Relaxed point defects in CuLi3Si2Sr2O8 (P21212)

Each is one defect in a periodic cell, named by the atoms that it adds and removes. Nearby atoms may have rearranged, and its site needn't be the most stable one. Unless it was free, the lattice is the bulk crystal's, which may come from another functional.

Li in place of one Si atom (Cu8Li25O64Si15Sr16, charge -3), loosely relaxed in r2SCAN:
128
Lattice="-10.4315 0 0 -5.2158 10.3979 0 0 0 -13.4114" pbc="T T T"
Cu -5.179 5.243 -13.372
Cu -10.467 10.351 -13.371
Cu -13.039 7.797 -13.224
Cu -7.824 7.797 -13.189
O -8.734 0.893 -12.592
O -12.129 4.304 -12.591
O -3.694 0.853 -12.475
O -6.737 4.344 -12.475
O -8.685 6.199 -12.518
O -3.558 6.195 -12.542
O -12.088 9.4 -12.543
O -6.961 9.395 -12.517
Sr -10.432 2.597 -11.949
Sr -5.216 2.599 -11.694
Sr -10.406 7.751 -11.666
Sr -5.239 7.844 -11.667
Si -13.039 5.21 -11.609
Si -7.77 5.224 -11.569
Si -13.039 10.385 -11.61
Si -7.876 10.371 -11.569
O -6.86 0.929 -10.674
O -1.683 0.941 -10.68
O -8.747 4.256 -10.68
O -3.57 4.268 -10.673
O -12.093 6.147 -10.649
O -6.867 6.172 -10.565
O -13.984 9.448 -10.649
O -8.779 9.424 -10.565
Li -7.869 2.594 -10.059
Li -2.562 2.603 -10.058
Li -10.435 0.067 -10.043
Li -10.427 5.13 -10.043
Li -5.223 5.199 -10.024
Li -13.039 7.798 -10.021
Li -7.823 7.798 -9.984
Li -10.423 10.396 -10.024
O -9.472 1.647 -9.294
O -4.261 1.656 -9.308
O -11.391 3.549 -9.294
O -6.17 3.541 -9.308
O -9.492 6.826 -9.306
O -4.259 6.862 -9.303
O -11.387 8.733 -9.303
O -6.153 8.769 -9.306
Si -10.431 2.599 -8.358
Si -5.216 2.599 -8.362
Si -10.432 7.784 -8.36
Si -5.214 7.811 -8.361
Sr -7.824 0.004 -8.345
Sr -2.603 0.011 -8.34
Sr -7.828 5.186 -8.34
Sr -2.607 5.194 -8.345
O -6.159 1.648 -7.409
O -0.951 1.645 -7.413
O -4.271 3.549 -7.409
O -9.481 3.552 -7.413
O -11.375 6.838 -7.402
O -6.172 6.863 -7.415
O -9.473 8.732 -7.414
O -14.703 8.757 -7.403
Li -10.42 0.052 -6.681
Li -7.869 2.593 -6.676
Li -2.562 2.604 -6.676
Li -10.442 5.145 -6.68
Li -5.211 5.199 -6.699
Li -13.039 7.797 -6.695
Li -7.823 7.797 -6.692
Li -10.435 10.396 -6.698
O -3.573 6.157 -6.074
O -12.073 9.437 -6.074
O -8.746 0.933 -6.029
O -3.557 0.942 -6.016
O -12.117 4.264 -6.029
O -6.873 4.255 -6.017
O -8.764 6.149 -6.011
O -6.88 9.445 -6.01
Sr -5.215 2.598 -5.058
Si -7.807 5.211 -5.052
Si -2.634 5.216 -5.081
Sr -10.45 7.782 -5.072
Sr -5.197 7.812 -5.072
Si -13.012 10.379 -5.082
Si -7.839 10.383 -5.052
Sr -10.431 2.598 -4.817
O -6.774 0.882 -4.167
O -3.656 4.314 -4.167
O -12.149 6.231 -4.174
O -13.928 9.364 -4.175
O -1.7 0.912 -4.081
O -8.731 4.284 -4.081
O -6.841 6.174 -4.139
O -8.804 9.421 -4.138
Li -5.225 5.223 -3.382
Li -13.039 7.798 -3.407
Li -7.823 7.798 -3.403
Li -10.421 10.372 -3.383
Li -10.414 0.049 -3.348
Li -7.878 2.581 -3.337
Li -2.553 2.615 -3.337
Li -10.448 5.148 -3.347
O -9.325 1.494 -2.922
O -11.537 3.703 -2.921
O -9.471 6.875 -2.759
O -6.174 8.72 -2.759
O -4.297 1.631 -2.719
O -6.133 3.565 -2.721
O -4.248 6.873 -2.726
O -11.398 8.722 -2.726
Sr -7.868 0.03 -1.793
Li -10.431 2.598 -1.773
Si -5.215 2.598 -1.779
Sr -12.995 5.168 -1.793
Si -10.419 7.799 -1.798
Si -5.227 7.795 -1.798
Sr -2.578 0.014 -1.696
Sr -7.85 5.181 -1.697
O -6.161 6.839 -0.852
O -9.485 8.756 -0.853
O -6.171 1.677 -0.793
O -4.259 3.52 -0.793
O -11.34 6.845 -0.81
O -14.738 8.749 -0.81
O -1.076 1.541 -0.526
O -9.357 3.656 -0.526
Cu -10.427 0.021 -0.321
Cu -7.833 2.596 -0.313
Cu -2.598 2.602 -0.312
Cu -10.436 5.176 -0.319

Li in place of one Si atom (Cu8Li25O64Si15Sr16, charge -2, atomic moments summing to 1 μB), relaxed in r2SCAN:
128
Lattice="-10.4315 0 0 -5.2158 10.3979 0 0 0 -13.4114" pbc="T T T"
Cu -5.19 5.239 -13.341
Cu -13.038 7.798 -13.255
Cu -10.456 10.357 -13.336
Cu -7.825 7.796 -13.218
O -8.753 0.891 -12.63
O -12.108 4.307 -12.635
O -8.716 6.183 -12.57
O -3.554 6.181 -12.569
O -12.091 9.415 -12.567
O -6.933 9.407 -12.567
O -3.65 0.88 -12.533
O -6.778 4.318 -12.531
Sr -10.43 2.597 -11.858
Sr -5.217 2.598 -11.692
Sr -10.413 7.778 -11.663
Sr -5.231 7.819 -11.666
Si -13.03 5.207 -11.633
Si -7.79 5.213 -11.605
Si -13.047 10.388 -11.63
Si -7.856 10.382 -11.604
O -6.877 0.942 -10.7
O -1.673 0.939 -10.697
O -8.757 4.258 -10.698
O -3.552 4.254 -10.704
O -12.085 6.143 -10.678
O -13.991 9.45 -10.675
O -6.878 6.164 -10.62
O -8.771 9.435 -10.617
Li -10.438 0.047 -10.026
Li -5.211 0.001 -10.028
Li -7.859 2.603 -10.043
Li -2.572 2.594 -10.043
Li -10.423 5.149 -10.026
Li -5.22 5.197 -10.031
Li -13.039 7.797 -10.024
Li -7.823 7.799 -9.996
O -9.475 1.648 -9.309
O -4.266 1.652 -9.323
O -11.388 3.549 -9.309
O -6.165 3.546 -9.323
O -9.488 6.835 -9.319
O -4.262 6.855 -9.317
O -11.385 8.739 -9.316
O -6.157 8.76 -9.32
Si -10.431 2.598 -8.364
Si -5.215 2.599 -8.372
Si -10.432 7.788 -8.369
Si -5.214 7.807 -8.369
Sr -7.827 0.007 -8.347
Sr -2.604 0.007 -8.344
Sr -7.826 5.19 -8.345
Sr -2.603 5.19 -8.347
O -0.953 1.643 -7.426
O -6.165 1.652 -7.421
O -4.266 3.545 -7.421
O -9.478 3.554 -7.426
O -11.376 6.839 -7.416
O -6.172 6.86 -7.423
O -9.474 8.734 -7.423
O -14.702 8.756 -7.417
Li -5.221 0 -6.705
Li -10.424 0.054 -6.681
Li -7.872 2.599 -6.675
Li -2.559 2.599 -6.675
Li -10.438 5.143 -6.681
Li -5.209 5.197 -6.704
Li -13.039 7.797 -6.702
Li -7.823 7.797 -6.695
O -3.572 6.154 -6.073
O -12.075 9.441 -6.074
O -8.751 0.94 -6.017
O -3.561 0.94 -6.014
O -12.112 4.258 -6.017
O -6.87 4.257 -6.015
O -8.767 6.147 -6.007
O -6.879 9.447 -6.007
Sr -5.215 2.598 -5.061
Si -2.634 5.216 -5.08
Sr -10.448 7.782 -5.075
Sr -5.199 7.813 -5.075
Si -13.013 10.379 -5.081
Si -7.838 10.385 -5.05
Si -7.808 5.209 -5.05
Sr -10.431 2.598 -4.794
O -6.78 0.885 -4.159
O -3.651 4.311 -4.159
O -12.145 6.225 -4.17
O -13.932 9.37 -4.17
O -1.702 0.92 -4.078
O -8.73 4.275 -4.079
O -6.846 6.174 -4.131
O -8.8 9.42 -4.131
Li -10.402 0.045 -3.359
Li -7.871 2.556 -3.35
Li -2.56 2.639 -3.35
Li -10.46 5.15 -3.357
Li -5.228 5.225 -3.392
Li -13.039 7.798 -3.421
Li -7.823 7.797 -3.393
Li -10.418 10.369 -3.391
O -9.328 1.491 -2.85
O -11.535 3.705 -2.85
O -4.291 1.633 -2.702
O -6.138 3.563 -2.704
O -9.474 6.849 -2.731
O -4.254 6.884 -2.724
O -11.393 8.708 -2.722
O -6.172 8.744 -2.734
Sr -7.841 0 -1.797
Si -5.215 2.599 -1.768
Sr -13.018 5.2 -1.797
Si -10.414 7.797 -1.788
Si -5.232 7.797 -1.789
Sr -2.585 0.027 -1.715
Li -10.432 2.598 -1.728
Sr -7.847 5.165 -1.716
O -6.17 6.836 -0.852
O -9.477 8.759 -0.851
O -6.176 1.68 -0.783
O -4.255 3.518 -0.783
O -11.328 6.845 -0.785
O -14.749 8.75 -0.788
O -1.067 1.544 -0.458
O -9.364 3.655 -0.459
Cu -0.01 0.016 -0.217
Cu -7.842 2.587 -0.25
Cu -2.59 2.611 -0.247
Cu -10.418 5.183 -0.203

Sr in place of one O atom (Cu8Li24O63Si16Sr17, charge +2), loosely relaxed in r2SCAN:
128
Lattice="-10.4315 0 0 -5.2158 10.3979 0 0 0 -13.4114" pbc="T T T"
Cu -7.805 7.817 -13.325
Cu -13.031 7.73 -13.222
O -8.726 6.08 -12.767
O -8.85 0.836 -12.655
O -3.501 0.94 -12.651
O -12.142 9.372 -12.685
O -12.052 4.238 -12.566
O -3.507 6.117 -12.649
O -6.869 9.441 -12.601
O -6.682 4.369 -12.547
Sr -10.414 7.713 -11.79
Sr -5.06 2.593 -11.737
Si -7.766 5.266 -11.709
Sr -5.22 7.791 -11.731
Si -13.09 10.306 -11.717
Si -7.84 10.376 -11.654
Sr -10.611 2.498 -11.628
Si -13.011 5.185 -11.643
O -6.866 0.914 -10.868
O -8.773 4.221 -10.895
O -1.708 0.91 -10.657
Cu -7.805 2.574 -10.689
O -3.555 4.257 -10.703
O -12.083 6.135 -10.694
O -6.949 6.223 -10.685
O -13.997 9.423 -10.697
O -8.825 9.44 -10.748
Li -10.465 5.185 -10.066
Li -5.24 5.211 -10.065
Li -13.037 7.761 -10.086
Li -7.855 7.859 -10.07
Li -10.442 10.356 -10.094
Li -2.643 2.599 -9.959
Li -5.234 10.334 -10.007
O -9.514 6.84 -9.389
O -4.294 6.847 -9.355
O -11.402 8.74 -9.394
O -9.461 1.589 -9.262
O -4.342 1.649 -9.342
O -11.353 3.533 -9.326
O -6.229 3.601 -9.28
O -6.19 8.752 -9.333
Sr -2.635 0.002 -8.378
Si -10.432 2.578 -8.363
Li -7.838 2.618 -8.449
Si -5.251 2.619 -8.384
Sr -2.626 5.216 -8.383
Sr -7.829 5.352 -8.387
Si -10.456 7.797 -8.438
Si -5.232 7.8 -8.397
Sr -13.05 10.258 -8.372
O -6.312 1.714 -7.48
O -9.368 3.497 -7.485
O -11.397 6.859 -7.466
O -9.513 8.756 -7.484
O -0.968 1.678 -7.403
O -4.276 3.527 -7.436
O -6.171 6.866 -7.422
O -14.711 8.74 -7.437
Li -10.439 5.221 -6.756
Li -5.214 5.212 -6.751
Li -0.028 0.014 -6.735
Li -2.62 2.614 -6.743
Li -13.051 7.766 -6.73
Li -7.833 7.849 -6.74
Li -10.454 10.387 -6.736
Li -7.853 2.617 -6.313
O -3.57 0.972 -6.051
O -12.098 4.257 -6.057
O -6.849 4.272 -6.051
O -8.765 6.174 -6.084
O -3.565 6.154 -6.06
O -8.83 0.955 -5.997
O -12.138 9.456 -6.011
O -6.903 9.455 -6.045
Si -7.86 0.019 -5.061
Si -2.626 0.016 -5.096
Sr -10.497 2.61 -5.079
Sr -5.19 2.617 -5.107
Si -7.816 5.229 -5.133
Si -2.622 5.206 -5.104
Sr -10.452 7.804 -5.135
Sr -5.212 7.818 -5.129
O -8.771 4.259 -4.212
O -3.595 4.274 -4.156
O -12.099 6.153 -4.159
O -6.869 6.171 -4.171
O -8.821 9.488 -4.157
O -1.653 0.931 -4.132
O -6.899 0.997 -4.148
O -14.02 9.505 -4.068
Li -7.845 7.9 -3.554
Li -2.641 2.598 -3.474
Li -10.443 5.216 -3.472
Li -5.181 5.243 -3.451
Li -13.046 7.78 -3.479
Li -7.811 2.672 -3.447
Li -5.291 10.34 -3.401
Li -10.444 10.394 -3.446
O -11.472 3.51 -2.921
O -9.461 6.903 -2.886
O -4.268 1.691 -2.842
O -4.262 6.883 -2.791
O -6.21 8.721 -2.788
O -11.415 8.682 -2.75
O -6.265 3.52 -2.575
O -9.253 2.022 -2.354
Sr -7.781 5.465 -1.933
Si -10.421 7.736 -1.854
Sr -2.624 0.013 -1.781
Si -5.163 2.571 -1.815
Sr -13.031 5.239 -1.8
Si -5.217 7.819 -1.848
Sr -13.012 10.275 -1.8
Si -10.535 2.893 -1.732
O -4.224 3.534 -0.866
O -11.242 6.694 -0.884
O -6.122 6.874 -0.851
O -9.476 8.683 -0.879
O -14.727 8.778 -0.885
O -6.002 1.553 -0.817
O -0.934 1.74 -0.835
Cu -10.3 4.788 -0.415
Cu -0.061 0.017 -0.31
Sr -7.931 2.754 -0.271
Cu -5.158 5.231 -0.196
Cu -10.36 10.302 -0.245
Cu -2.584 2.634 -0.142

Sr in place of one O atom (Cu8Li24O63Si16Sr17, charge +4), loosely relaxed in r2SCAN:
128
Lattice="-10.4315 0 0 -5.2158 10.3979 0 0 0 -13.4114" pbc="T T T"
Cu -10.46 5.311 -13.379
Cu -13.024 7.895 -13.157
O -12.151 4.334 -12.78
O -3.547 6.184 -12.703
O -3.373 0.95 -12.648
O -8.819 0.993 -12.575
O -8.786 6.013 -12.614
O -12.147 9.494 -12.36
O -6.704 9.458 -12.353
O -6.892 4.076 -12.327
Sr -10.558 2.695 -12.202
Sr -5.016 2.537 -11.791
Sr -5.29 7.573 -11.771
Si -13.046 5.243 -11.734
Sr -10.368 7.827 -11.68
Si -2.526 0.068 -11.574
Si -7.917 5.116 -11.566
Si -7.913 0.111 -11.531
O -3.55 4.276 -10.798
O -12.092 6.153 -10.765
O -8.741 9.563 -10.656
O -7.073 1.136 -10.553
O -1.518 1.054 -10.629
Li -7.279 2.99 -10.558
O -8.889 4.096 -10.625
O -7.004 6.101 -10.643
O -14.158 9.75 -10.486
Li -5.593 9.879 -10.515
Li -13.062 7.889 -10.202
Li -5.299 5.17 -10.091
Li -5.19 0.025 -10.024
Li -10.504 5.253 -9.981
Li -7.854 7.815 -9.987
Li -2.645 2.687 -9.948
O -4.345 6.951 -9.486
O -4.273 1.674 -9.366
Sr -9.684 1.891 -9.414
O -11.345 8.728 -9.395
O -6.114 3.628 -9.275
O -9.479 6.826 -9.323
O -6.288 8.738 -9.239
O -11.536 3.701 -9.074
Sr -2.805 5.404 -8.492
Si -5.201 2.605 -8.374
Si -10.422 7.793 -8.394
Si -5.238 7.808 -8.393
Sr -2.647 0.025 -8.294
Sr -7.807 5.221 -8.296
Sr -12.81 10.161 -8.203
Si -11.145 3.318 -7.556
O -6.153 1.64 -7.431
O -4.224 3.51 -7.406
O -6.089 6.79 -7.422
O -11.4 6.874 -7.442
O -14.674 8.713 -7.438
O -9.496 8.754 -7.436
O -1 1.742 -7.317
O -9.556 3.573 -7.348
Li -5.214 5.121 -6.715
Li -7.786 7.806 -6.737
Li -7.75 2.572 -6.642
Li -10.337 5.529 -6.579
Li -12.991 7.736 -6.606
Li -5.193 10.292 -6.627
Li -10.379 10.389 -6.646
Li -2.888 2.505 -6.503
O -11.95 4.167 -6.36
O -8.733 0.897 -6.068
O -3.492 6.063 -6.089
O -6.869 4.226 -6.008
O -8.7 6.19 -5.961
O -12.046 9.416 -5.961
O -6.863 9.422 -6
O -3.589 0.875 -5.927
Si -12.948 5.115 -5.213
Sr -5.214 7.722 -5.091
Sr -5.258 2.558 -5.033
Si -7.786 5.18 -5.032
Sr -10.351 7.858 -5.02
Si -7.795 10.347 -5.01
Si -13.028 10.366 -5.042
Sr -10.297 2.46 -4.895
O -3.343 4.027 -4.354
O -11.902 5.987 -4.341
O -6.892 0.932 -4.088
O -1.609 0.899 -4.085
O -8.742 4.224 -4.095
O -6.825 6.088 -4.062
O -13.998 9.407 -4.131
O -8.717 9.411 -4.03
Li -2.557 2.514 -3.408
Li -7.769 2.576 -3.352
Li -10.356 5.173 -3.427
Li -5.248 5.178 -3.364
Li -7.786 7.743 -3.395
Li -13.036 7.83 -3.399
Li -5.2 10.282 -3.364
Li -10.407 10.393 -3.383
O -11.322 3.515 -2.782
O -9.434 1.589 -2.746
O -4.234 1.632 -2.715
O -6.141 3.502 -2.726
O -9.471 6.839 -2.687
O -4.231 6.776 -2.732
O -11.349 8.745 -2.732
O -6.146 8.662 -2.747
Si -10.386 2.563 -1.853
Si -5.197 2.56 -1.789
Sr -12.966 5.193 -1.78
Sr -7.845 5.165 -1.759
Si -10.436 7.785 -1.771
Si -5.176 7.753 -1.808
Sr -7.787 10.342 -1.772
Sr -13.029 10.368 -1.729
O -0.92 1.626 -0.887
O -9.454 3.495 -0.867
O -14.671 8.718 -0.869
O -6.102 1.61 -0.774
O -4.285 3.541 -0.812
O -6.14 6.837 -0.779
O -11.437 6.892 -0.836
O -9.489 8.695 -0.727
Cu -2.612 2.579 -0.269
Cu -5.221 5.165 -0.261
Cu -7.808 7.776 -0.192
Cu -10.402 10.362 -0.201
Cu -7.762 2.593 -0.032
Cu -5.191 10.299 -0.031

Sr in place of one O atom (Cu8Li24O63Si16Sr17, charge -2), loosely relaxed in r2SCAN:
128
Lattice="-10.4315 0 0 -5.2158 10.3979 0 0 0 -13.4114" pbc="T T T"
Cu -5.84 0.007 -13.32
Cu -7.796 7.765 -12.928
O -3.474 1.01 -12.659
O -8.654 6.117 -12.659
O -12.08 4.166 -12.571
O -6.994 9.417 -12.621
O -6.69 4.338 -12.458
O -3.533 6.087 -12.545
Cu -7.555 1.398 -12.426
O -12.394 9.076 -12.205
O -9.553 0.057 -11.773
Sr -5.1 7.935 -11.776
Sr -5.021 2.648 -11.729
Sr -10.455 7.714 -11.718
Si -2.646 0.022 -11.644
Si -13 5.149 -11.621
Si -7.729 5.245 -11.59
Sr -10.41 2.623 -11.403
Si -13.308 9.955 -11.171
O -8.729 4.325 -10.669
O -12.011 6.055 -10.677
O -8.846 9.495 -10.708
O -1.719 0.936 -10.642
O -3.492 4.226 -10.629
O -6.841 6.227 -10.637
O -7.115 0.706 -10.456
Li -5.187 5.225 -10.058
Li -7.768 2.545 -10.002
Li -2.609 2.575 -9.961
Li -10.382 5.222 -9.952
Li -7.793 7.832 -10.045
O -13.945 9.022 -10.029
Li -10.514 10.344 -10.036
Li -5.236 10.348 -10.037
Li -12.905 7.575 -9.817
O -6.166 3.54 -9.352
O -4.297 1.635 -9.346
O -9.429 6.844 -9.283
O -11.317 8.721 -9.303
O -6.189 8.711 -9.299
O -9.459 1.674 -9.207
O -11.356 3.555 -9.247
O -4.297 6.694 -9.156
Si -5.222 2.601 -8.398
Sr -7.781 5.215 -8.368
Si -10.391 7.795 -8.352
Sr -7.836 10.381 -8.392
Si -10.417 2.613 -8.28
Sr -2.597 5.15 -8.324
Si -5.225 7.778 -8.341
Sr -13.068 10.359 -8.207
O -4.262 3.549 -7.452
O -6.169 1.687 -7.417
O -0.968 1.669 -7.375
O -9.481 3.597 -7.356
O -11.375 6.849 -7.428
O -6.209 6.865 -7.373
O -9.48 8.756 -7.385
O -14.763 8.738 -7.337
Li -5.184 5.282 -6.766
Li -7.828 7.803 -6.762
Li -5.216 0.029 -6.748
Li -7.809 2.62 -6.731
Li -2.562 2.587 -6.684
Li -10.433 5.25 -6.713
Li -13.052 7.79 -6.741
Li -0.068 0.055 -6.632
O -8.785 0.997 -6.053
O -3.572 0.961 -6.142
O -8.791 6.203 -6.086
O -3.536 6.215 -6.068
O -6.96 9.392 -6.072
O -12.116 4.289 -6.037
O -6.873 4.297 -6.011
O -12.103 9.466 -6.038
Si -2.626 0.042 -5.164
Sr -5.119 2.664 -5.166
Si -7.832 0.051 -5.113
Sr -10.4 2.716 -5.06
Si -13.044 5.266 -5.091
Si -7.822 5.304 -5.124
Sr -10.443 7.869 -5.078
Sr -5.194 7.893 -5.101
O -1.547 0.973 -4.393
O -6.855 1.036 -4.243
O -3.637 4.402 -4.168
O -12.077 6.211 -4.157
O -6.884 6.309 -4.219
O -13.991 9.505 -4.163
O -8.809 9.582 -4.153
O -8.747 4.438 -4.1
Li -7.77 2.742 -3.672
Li -7.806 8.054 -3.624
Li -5.221 5.279 -3.504
Li -5.269 0.15 -3.403
Li -13.063 7.797 -3.436
Li -10.428 5.233 -3.294
Li -2.304 2.289 -3.23
Li -0.355 0.224 -3.122
O -4.08 1.772 -3.029
O -11.374 3.618 -2.916
O -9.357 1.951 -2.847
O -6.124 3.597 -2.81
O -4.319 6.915 -2.834
O -11.459 8.818 -2.827
O -9.46 7.183 -2.745
O -6.263 8.758 -2.643
Sr -7.941 0.011 -2.001
Si -5.07 2.567 -2.035
Sr -2.656 5.113 -1.856
Sr -7.789 5.806 -1.941
Si -10.527 2.614 -1.795
Si -10.597 7.892 -1.791
Si -5.177 7.855 -1.797
O -1.377 1.518 -1.662
Sr -8.117 10.188 -1.519
O -5.988 1.378 -1.419
O -11.492 6.764 -1.016
O -4.314 3.448 -0.87
O -14.621 8.78 -0.905
Sr -7.769 3.139 -0.83
O -6.001 6.886 -0.749
O -9.914 8.813 -0.622
Cu -10.319 4.571 -0.503
Cu -13.044 7.751 -0.274
Cu -5.157 5.172 -0.219
Cu -2.208 2.49 -0.082
Cu -9.771 1.058 -0.049

Sr in place of one O atom (Cu8Li24O63Si16Sr17, charge -1, atomic moments summing to 0.6 μB), loosely relaxed in r2SCAN:
128
Lattice="-10.4315 0 0 -5.2158 10.3979 0 0 0 -13.4114" pbc="T T T"
Cu -5.802 0 -13.312
Cu -2.472 2.561 -13.261
Cu -7.855 7.728 -13.028
O -8.68 6.01 -12.747
O -3.538 0.978 -12.647
Cu -7.744 1.37 -12.552
O -12.052 4.227 -12.606
O -3.517 6.12 -12.569
O -7.036 9.382 -12.634
O -6.646 4.323 -12.39
O -12.319 9.146 -12.238
O -9.573 -0.001 -11.795
Sr -5.133 7.931 -11.758
Sr -10.456 7.687 -11.726
Si -7.893 10.381 -11.65
Sr -5.147 2.565 -11.638
Si -13.007 5.163 -11.634
Si -7.753 5.22 -11.599
Sr -10.449 2.572 -11.448
Si -13.299 9.959 -11.193
O -1.743 0.902 -10.66
O -3.517 4.214 -10.683
O -8.764 4.304 -10.691
O -12.028 6.055 -10.666
O -6.913 6.252 -10.66
O -8.874 9.465 -10.707
O -7.123 0.751 -10.517
Li -5.214 5.21 -10.095
O -13.905 9.009 -10.05
Li -7.831 2.545 -10.005
Li -2.635 2.561 -10.003
Li -10.408 5.195 -9.953
Li -7.825 7.843 -10.033
Li -10.52 10.316 -10.028
Li -5.24 10.336 -10.045
Li -12.893 7.563 -9.789
O -4.311 1.622 -9.334
O -11.387 3.521 -9.263
O -6.19 3.521 -9.334
O -9.452 6.836 -9.286
O -11.322 8.73 -9.29
O -6.187 8.715 -9.296
O -9.487 1.639 -9.225
O -4.324 6.676 -9.173
Si -5.235 2.586 -8.382
Sr -7.797 5.22 -8.381
Sr -7.835 10.383 -8.382
Si -10.433 2.592 -8.297
Sr -2.611 5.135 -8.337
Si -10.4 7.791 -8.348
Si -5.233 7.766 -8.346
Sr -13.054 10.35 -8.218
O -6.165 1.661 -7.396
O -0.965 1.657 -7.358
O -4.27 3.537 -7.447
O -9.488 3.579 -7.385
O -11.393 6.847 -7.426
O -6.218 6.866 -7.367
O -14.745 8.715 -7.352
O -9.481 8.751 -7.379
Li -7.819 2.618 -6.759
Li -5.199 5.263 -6.784
Li -5.201 0.015 -6.722
Li -0.049 0.024 -6.682
Li -2.57 2.596 -6.711
Li -10.437 5.235 -6.734
Li -13.055 7.763 -6.738
Li -7.823 7.816 -6.742
O -8.784 1.004 -6.055
O -3.542 0.988 -6.095
O -8.798 6.192 -6.113
O -12.091 4.272 -6.03
O -6.883 4.278 -6.037
O -3.554 6.161 -6.038
O -12.141 9.441 -5.994
O -6.922 9.428 -6.023
Sr -5.159 2.646 -5.175
Si -7.828 5.292 -5.157
Si -7.852 0.06 -5.095
Si -2.611 0.058 -5.113
Sr -10.391 2.684 -5.058
Si -13.028 5.232 -5.077
Sr -10.447 7.847 -5.087
Sr -5.182 7.862 -5.124
O -6.872 6.296 -4.268
O -6.862 1.027 -4.213
O -1.58 0.975 -4.241
O -3.564 4.302 -4.143
O -8.753 4.431 -4.123
O -12.085 6.198 -4.139
O -14.067 9.581 -4.126
O -8.821 9.575 -4.149
Li -7.752 2.771 -3.651
Li -7.808 8.074 -3.648
Li -2.499 2.572 -3.508
Li -5.156 5.244 -3.513
Li -5.222 0.1 -3.418
Li -13.055 7.804 -3.421
Li -0.165 0.064 -3.311
Li -10.436 5.25 -3.336
O -4.082 1.742 -2.972
O -11.452 3.594 -2.932
O -6.094 3.595 -2.818
O -4.303 6.891 -2.833
O -9.469 7.136 -2.794
O -11.46 8.802 -2.812
O -9.302 2.056 -2.714
O -6.235 8.743 -2.673
Sr -7.879 0.054 -1.981
Si -5.051 2.587 -1.998
Sr -7.722 5.833 -2.025
Si -10.511 2.807 -1.803
Sr -2.612 5.175 -1.775
Si -10.531 7.907 -1.801
Si -5.15 7.855 -1.805
Sr -7.96 10.335 -1.577
O -5.977 1.459 -1.286
O -1.07 1.594 -1.2
O -14.583 8.805 -0.951
O -4.267 3.501 -0.884
O -11.39 6.807 -0.928
Sr -7.695 3.239 -0.799
O -5.982 6.906 -0.744
O -9.77 8.861 -0.711
Cu -10.227 4.701 -0.474
Cu -5.164 5.181 -0.185
Cu -13.021 7.787 -0.246
Cu -9.908 0.919 -0.126

Cu in place of one O atom (Cu9Li24O63Si16Sr16, charge +1), loosely relaxed in r2SCAN:
128
Lattice="-10.4315 0 0 -5.2158 10.3979 0 0 0 -13.4114" pbc="T T T"
Cu -2.597 2.591 -13.349
Cu -10.535 5.31 -13.276
Cu -13.019 7.796 -13.244
Cu -7.868 7.815 -13.215
Cu -7.571 2.099 -13.125
O -7.149 4.13 -12.743
O -3.562 0.968 -12.559
O -12.095 4.277 -12.602
O -8.826 6.154 -12.603
O -3.526 6.168 -12.581
O -12.138 9.462 -12.583
O -6.918 9.451 -12.589
O -8.875 0.885 -12.422
Si -7.886 5.157 -11.657
Sr -5.21 7.808 -11.69
Sr -5.16 2.652 -11.627
Si -13.031 5.22 -11.609
Sr -10.452 7.861 -11.618
Si -7.843 10.395 -11.604
Sr -10.516 2.549 -11.546
Si -13.061 10.343 -11.538
O -6.833 6.058 -10.805
O -6.865 0.934 -10.674
O -8.815 4.255 -10.665
O -3.546 4.26 -10.688
O -12.067 6.136 -10.662
O -8.796 9.464 -10.66
O -1.67 0.916 -10.649
O -13.974 9.391 -10.589
Li -5.21 0.022 -9.973
Li -7.833 2.581 -9.994
Li -2.617 2.592 -9.954
Li -10.437 5.207 -9.974
Li -5.201 5.208 -9.995
Li -13.043 7.767 -9.963
Li -7.819 7.798 -10.039
Li -5.211 10.359 -9.968
O -9.486 1.638 -9.285
O -4.258 1.665 -9.311
O -11.395 3.531 -9.286
O -6.162 3.544 -9.327
O -4.27 6.825 -9.305
O -9.459 6.866 -9.315
O -6.181 8.711 -9.332
O -11.374 8.75 -9.308
Si -5.214 2.607 -8.358
Sr -7.82 5.195 -8.359
Si -10.418 7.805 -8.358
Si -5.221 7.786 -8.368
Si -10.431 2.593 -8.333
Sr -13.033 5.199 -8.323
Sr -13.033 10.391 -8.308
Sr -7.819 10.389 -8.329
O -0.946 1.648 -7.381
O -6.159 1.656 -7.409
O -9.478 3.555 -7.402
O -4.267 3.562 -7.411
O -6.167 6.843 -7.41
O -11.372 6.852 -7.415
O -14.711 8.748 -7.42
O -9.482 8.759 -7.401
Li -10.433 0.012 -6.693
Li -5.209 0.011 -6.698
Li -7.819 2.602 -6.703
Li -2.597 2.606 -6.694
Li -10.424 5.207 -6.708
Li -5.209 5.213 -6.715
Li -13.032 7.799 -6.706
Li -7.816 7.8 -6.716
O -8.77 0.956 -5.999
O -3.548 0.97 -6.008
O -12.079 4.26 -6.001
O -6.869 4.251 -6.035
O -8.767 6.16 -6.035
O -3.544 6.161 -5.992
O -6.882 9.449 -5.991
O -12.096 9.454 -5.993
Si -2.605 0.023 -5.05
Sr -10.413 2.615 -5.057
Sr -5.207 2.615 -5.077
Si -7.81 5.214 -5.099
Sr -10.427 7.815 -5.081
Sr -5.192 7.829 -5.084
Si -7.819 0.016 -5.043
Si -13.019 5.212 -5.046
O -6.839 6.177 -4.171
O -6.864 0.969 -4.098
O -1.644 0.958 -4.101
O -8.744 4.293 -4.106
O -3.538 4.266 -4.092
O -12.068 6.157 -4.094
O -13.989 9.472 -4.084
O -8.786 9.492 -4.096
Li -5.137 5.22 -3.459
Li -7.829 7.897 -3.493
Li -5.207 0.031 -3.399
Li -0.018 0.016 -3.388
Li -7.815 2.635 -3.371
Li -2.58 2.607 -3.417
Li -10.41 5.224 -3.381
Li -13.02 7.797 -3.414
O -9.456 6.912 -2.755
O -11.373 8.77 -2.753
O -9.485 1.669 -2.738
O -4.21 1.712 -2.722
O -11.377 3.567 -2.713
O -6.136 3.579 -2.727
O -4.25 6.881 -2.705
O -6.198 8.717 -2.705
Sr -7.68 5.424 -1.94
Si -10.408 2.633 -1.777
Si -5.193 2.625 -1.798
Si -10.43 7.827 -1.808
Si -5.2 7.826 -1.766
Sr -13.032 10.367 -1.801
Sr -2.626 0.004 -1.725
Sr -13.021 5.206 -1.745
O -6.111 1.6 -0.89
O -11.391 6.867 -0.878
O -0.932 1.686 -0.792
O -14.709 8.796 -0.809
O -9.507 8.753 -0.808
O -4.316 3.553 -0.741
O -6.097 6.879 -0.739
Cu -8.984 3.684 -0.384
Cu -5.19 5.223 -0.26
Cu -0.017 0.03 -0.221
Cu -10.425 10.388 -0.029
